Relaxed surfaces of MoFe7As16 (P2/m)

Miller indices refer to the conventional cell with roughly a = 6.0 Å, b = 11.7 Å, c = 5.3 Å, beta = 90.2°. A slab's termination, or an adsorbate's site, needn't be the most stable one. Unless it was free, the lattice is the bulk crystal's, which may come from another functional.

A (100) slab (64 As, 28 Fe and 4 Mo atoms), relaxed in r2SCAN with the first 48 atoms held:
96
Lattice="5.2902 0 0 0.0096 23.816 0 0 0 25.3136" pbc="T T F"
As 1.726 1.639 10.344
As 1.705 4.528 10.311
As 1.704 7.426 10.315
As 1.746 10.294 10.298
As 1.731 13.547 10.344
As 1.71 16.436 10.311
As 1.709 19.334 10.315
As 1.751 22.202 10.298
Mo 5.286 0.021 11.14
Fe 0.005 3.069 11.141
Fe 0.003 5.964 11.139
Fe 5.293 8.871 11.144
Mo 5.29 11.929 11.14
Fe 0.01 14.977 11.141
Fe 0.008 17.872 11.139
Fe 5.298 20.779 11.144
As 3.57 1.648 11.96
As 3.59 4.53 11.965
As 3.59 7.426 11.966
As 3.549 10.297 11.982
As 3.575 13.556 11.96
As 3.595 16.438 11.965
As 3.595 19.334 11.966
As 3.554 22.205 11.982
As 0.942 3.108 13.332
As 0.942 5.988 13.331
As 0.942 8.879 13.338
As 0.947 15.016 13.332
As 0.947 17.896 13.331
As 0.947 20.787 13.338
As 1.075 11.895 13.434
As 1.08 23.803 13.434
Fe 2.666 1.654 14.175
Fe 2.65 4.546 14.159
Fe 2.649 7.407 14.161
Fe 2.651 10.283 14.161
Fe 2.67 13.562 14.175
Fe 2.655 16.454 14.159
Fe 2.654 19.316 14.161
Fe 2.656 22.191 14.161
As 4.268 11.884 14.845
As 4.273 23.792 14.845
As 4.359 3.098 14.992
As 4.354 5.989 14.988
As 4.355 8.875 14.987
As 4.364 15.006 14.992
As 4.359 17.897 14.988
As 4.36 20.783 14.987
As 1.1 0.037 6.996
As 1.105 11.945 6.996
As 1.003 3 7.081
As 0.996 5.986 7.063
As 1 8.922 7.086
As 1.008 14.908 7.081
As 1.001 17.894 7.063
As 1.005 20.83 7.086
Fe 2.68 1.588 8.103
Fe 2.66 4.52 8.088
Fe 2.674 7.408 8.094
Fe 2.691 10.345 8.072
Fe 2.685 13.496 8.103
Fe 2.665 16.428 8.088
Fe 2.679 19.316 8.094
Fe 2.696 22.253 8.072
As 4.484 0.011 8.635
As 4.489 11.919 8.635
As 4.479 2.998 8.831
As 4.485 5.933 8.83
As 4.469 8.9 8.812
As 4.483 14.906 8.831
As 4.49 17.841 8.83
As 4.474 20.808 8.812
As 1.816 1.599 16.505
As 1.824 4.566 16.461
As 1.827 7.47 16.466
As 1.841 10.356 16.457
As 1.821 13.507 16.505
As 1.829 16.474 16.461
As 1.831 19.378 16.466
As 1.845 22.264 16.457
Mo 5.222 0.002 17.167
Fe 0.027 3.078 17.203
Fe 0.003 5.989 17.21
Fe 0.015 8.883 17.187
Mo 5.226 11.91 17.167
Fe 0.032 14.986 17.203
Fe 0.008 17.897 17.21
Fe 0.02 20.791 17.187
As 3.624 4.489 18.232
As 3.621 7.47 18.243
As 3.629 16.397 18.232
As 3.626 19.378 18.243
As 3.602 1.647 18.256
As 3.581 10.274 18.26
As 3.607 13.555 18.256
As 3.585 22.182 18.26

A (100) slab (64 As, 28 Fe and 4 Mo atoms), relaxed in r2SCAN with the first 48 atoms held:
96
Lattice="5.2902 0 0 0.0096 23.816 0 0 0 25.3163" pbc="T T F"
As 0.942 3.108 10.324
As 0.942 5.988 10.324
As 0.942 8.879 10.33
As 0.947 15.016 10.324
As 0.947 17.896 10.324
As 0.947 20.787 10.33
As 1.075 11.895 10.426
As 1.08 23.803 10.426
Fe 2.666 1.654 11.168
Fe 2.65 4.546 11.151
Fe 2.649 7.407 11.153
Fe 2.651 10.283 11.153
Fe 2.67 13.562 11.168
Fe 2.655 16.454 11.151
Fe 2.654 19.316 11.153
Fe 2.656 22.191 11.153
As 4.268 11.884 11.838
As 4.273 23.792 11.838
As 4.359 3.098 11.985
As 4.354 5.989 11.981
As 4.355 8.875 11.98
As 4.364 15.006 11.985
As 4.359 17.897 11.981
As 4.36 20.783 11.98
As 1.708 4.544 13.345
As 1.706 7.441 13.349
As 1.749 10.31 13.331
As 1.713 16.452 13.345
As 1.711 19.349 13.349
As 1.754 22.218 13.331
As 1.729 1.654 13.378
As 1.734 13.562 13.378
Mo 5.288 0.037 14.174
Fe 0.008 3.085 14.175
Fe 0.005 5.979 14.172
Fe 0.005 8.886 14.178
Mo 5.293 11.945 14.174
Fe 0.013 14.993 14.175
Fe 0.01 17.887 14.172
Fe 0.01 20.794 14.178
As 3.573 1.664 14.994
As 3.593 4.545 14.998
As 3.593 7.442 15
As 3.552 10.313 15.016
As 3.578 13.572 14.994
As 3.597 16.453 14.998
As 3.598 19.35 15
As 3.557 22.221 15.016
As 1.749 10.246 7.044
As 1.754 22.154 7.044
As 1.734 1.63 7.065
As 1.687 4.468 7.069
As 1.689 7.442 7.062
As 1.739 13.538 7.065
As 1.692 16.376 7.069
As 1.694 19.35 7.062
Fe 5.285 3.063 8.11
Fe 0.009 5.967 8.099
Fe 0.006 8.852 8.125
Mo 0.101 11.883 8.122
Fe 5.289 14.971 8.11
Fe 0.014 17.875 8.099
Fe 0.011 20.76 8.125
Mo 0.106 23.791 8.122
As 3.499 1.581 8.826
As 3.476 4.555 8.843
As 3.476 7.452 8.844
As 3.503 13.489 8.826
As 3.481 16.463 8.843
As 3.481 19.36 8.844
As 3.477 10.345 8.864
As 3.482 22.253 8.864
As 0.828 3.066 16.488
As 0.822 6.013 16.486
As 0.811 8.952 16.488
As 0.833 14.974 16.488
As 0.827 17.921 16.486
As 0.816 20.86 16.488
As 0.856 0.023 16.673
As 0.861 11.931 16.673
Fe 2.631 1.607 17.243
Fe 2.647 4.533 17.213
Fe 2.648 7.433 17.226
Fe 2.636 13.515 17.243
Fe 2.652 16.441 17.213
Fe 2.653 19.341 17.226
Fe 2.636 10.357 17.266
Fe 2.641 22.265 17.266
As 4.309 2.999 18.246
As 4.309 5.966 18.25
As 4.313 14.907 18.246
As 4.314 17.874 18.25
As 4.248 0.028 18.312
As 4.304 8.952 18.273
As 4.253 11.936 18.312
As 4.309 20.86 18.273

A (010) slab (32 As, 14 Fe and 2 Mo atoms), relaxed in r2SCAN with the first 24 atoms held:
48
Lattice="5.2902 0 0 0.0053 12.083 0 0 0 24.8682" pbc="T T F"
As 0.935 2.19 10.345
Fe 5.288 6.037 10.348
As 0.937 8.231 10.345
Fe 5.291 12.079 10.348
As 4.348 3.839 10.354
As 4.35 9.881 10.354
As 3.583 0.815 11.795
Fe 2.641 3.009 11.819
As 1.699 5.205 11.791
As 3.585 6.856 11.795
Fe 2.644 9.051 11.819
As 1.702 11.246 11.791
As 0.935 2.176 13.236
As 4.347 3.833 13.24
As 0.938 8.218 13.236
As 4.349 9.874 13.24
Fe 5.288 6.025 13.255
Fe 5.291 12.066 13.255
As 3.583 0.805 14.692
Fe 2.642 3 14.681
As 1.7 5.194 14.689
As 3.585 6.847 14.692
Fe 2.645 9.041 14.681
As 1.703 11.235 14.689
Mo 5.27 0.008 7.286
Mo 5.272 6.049 7.286
As 1.007 2.235 7.434
As 1.01 8.277 7.434
As 4.336 3.785 7.459
As 4.338 9.827 7.459
As 3.569 0.829 8.848
As 1.705 5.215 8.834
As 3.572 6.871 8.848
As 1.708 11.257 8.834
Fe 2.65 3.021 8.907
Fe 2.652 9.063 8.907
As 0.915 2.13 16.161
As 4.387 3.815 16.186
Fe 0.015 5.996 16.159
As 0.918 8.171 16.161
As 4.39 9.857 16.186
Fe 0.018 12.037 16.159
Fe 2.66 2.949 17.521
Fe 2.662 8.99 17.521
As 3.604 0.73 17.601
As 1.745 5.147 17.559
As 3.607 6.772 17.601
As 1.748 11.188 17.559

A (110) slab (32 As, 14 Fe and 2 Mo atoms, net moment 4 μB), relaxed in r2SCAN with the first 18 atoms held:
48
Lattice="5.2902 0 0 0.0074 13.3668 0 0 0 24.8003" pbc="T T F"
As 0.945 9.238 10.626
Fe 2.652 10.894 10.714
As 4.357 12.556 10.802
As 1.702 1.104 11.366
Fe 5.291 2.767 11.452
As 3.547 4.419 11.555
Fe 2.668 8.322 12.036
As 1.073 6.5 12.128
As 4.362 9.98 12.112
As 1.71 11.884 12.672
Fe 0.001 0.172 12.761
As 3.588 1.85 12.839
As 0.94 3.767 13.405
As 4.266 7.129 13.392
Fe 2.649 5.391 13.505
As 1.732 9.322 14.007
Fe 0.01 10.958 14.072
As 3.595 12.633 14.146
As 1.631 9.077 7.198
As 4.024 12.708 7.488
Fe 5.228 10.708 7.587
As 0.814 0.978 8.006
As 4.035 4.363 8.1
Fe 2.622 2.501 8.182
As 1.758 6.529 8.466
Fe 5.262 8.185 8.702
As 3.435 9.795 8.728
As 1.008 11.857 9.345
Fe 2.705 0.114 9.376
As 4.397 1.771 9.554
Mo 5.225 5.438 9.823
As 1.707 3.714 10.088
As 3.518 7.267 10.089
As 0.9 1.142 14.703
As 4.309 4.439 14.83
Fe 2.57 2.799 14.895
As 1.849 6.484 15.417
As 3.591 10.022 15.429
Mo 0.043 8.279 15.725
Fe 2.688 0.295 16.143
As 0.814 12.046 16.104
As 4.424 1.963 16.233
As 1.368 3.719 16.677
Fe 0.055 5.593 16.666
As 3.562 7.089 17.059
Fe 2.67 11.225 17.305
As 1.228 9.399 17.41
As 4.384 12.802 17.717

A (130) slab (64 As, 28 Fe and 4 Mo atoms, net moment 0.8 μB), relaxed in r2SCAN with the first 42 atoms held:
96
Lattice="5.2902 0 0 0.0127 21.712 0 0 0 29.1216" pbc="T T F"
Fe 2.648 8.561 11.798
As 1.066 0.394 11.891
As 4.356 16.688 11.954
As 1.724 3.776 12.124
Fe 5.294 11.873 12.265
As 3.553 20.015 12.426
As 0.94 7.079 12.543
As 4.259 1.567 12.677
Fe 2.649 15.191 12.724
As 3.568 5.13 13.007
As 1.706 10.392 13.008
Fe 5.296 18.529 13.155
As 4.357 8.46 13.466
As 0.943 13.717 13.452
Fe 2.641 0.113 13.637
Mo 5.283 3.55 13.913
As 3.59 11.773 13.917
As 1.707 17.042 13.905
Fe 2.663 6.983 14.221
As 4.354 15.1 14.364
As 0.945 20.366 14.355
Fe 0.006 10.281 14.683
As 1.739 1.947 14.814
As 3.593 18.42 14.813
Fe 2.65 13.613 15.112
As 1.068 5.446 15.205
As 4.346 0.028 15.267
As 1.727 8.828 15.438
Fe 5.296 16.924 15.578
As 3.542 3.354 15.739
As 0.942 12.131 15.856
As 4.261 6.618 15.991
Fe 2.652 20.242 16.037
As 3.571 10.182 16.32
As 1.708 15.444 16.321
Fe 5.286 1.869 16.468
As 4.36 13.512 16.779
As 0.946 18.769 16.765
Fe 2.644 5.165 16.951
As 1.697 0.382 17.218
Mo 5.286 8.602 17.227
As 3.593 16.824 17.23
As 3.775 1.757 7.609
As 4.089 5.256 7.839
Fe 0.075 0.272 8.264
As 3.884 8.606 8.264
Fe 2.83 3.575 8.557
As 1.804 20.375 8.638
As 4.033 11.939 8.69
Fe 5.135 6.882 8.984
As 3.844 15.184 9.091
As 0.999 2.254 9.239
Fe 2.816 10.201 9.424
As 4.041 18.398 9.429
As 1.662 5.462 9.646
As 3.444 0.08 9.75
Fe 5.11 13.5 9.887
As 0.991 8.78 10.077
As 4.384 3.461 10.236
Fe 2.711 16.725 10.305
Mo 0.012 20.124 10.376
As 1.65 12.09 10.529
As 3.543 6.744 10.642
Fe 2.647 1.936 10.951
As 0.938 15.353 11.006
As 4.405 10.068 11.074
Fe 0.003 5.247 11.404
As 3.526 13.376 11.528
As 1.714 18.634 11.487
Fe 2.645 12.048 17.572
As 0.884 3.675 17.652
As 4.342 20.158 17.675
Fe 5.289 15.335 17.962
As 1.806 6.995 18.082
As 3.596 1.678 18.192
As 0.923 10.586 18.506
Fe 2.603 18.742 18.486
As 4.309 4.966 18.648
As 1.692 13.861 18.838
Fe 0.099 0.286 18.907
As 3.561 8.362 19.12
As 0.889 17.133 19.143
Fe 2.487 3.577 19.328
As 4.241 11.806 19.433
Fe 0.068 6.957 19.732
As 3.612 15.161 19.68
As 1.21 20.189 20.021
As 1.228 1.844 20.112
As 4.485 18.571 20.129
Fe 2.532 10.279 20.241
As 1.511 5.294 20.355
Mo 0.165 13.771 20.734
Fe 2.653 17.16 20.703
As 1.076 8.653 20.838
As 1.558 11.957 21.413
As 1.293 15.628 21.679
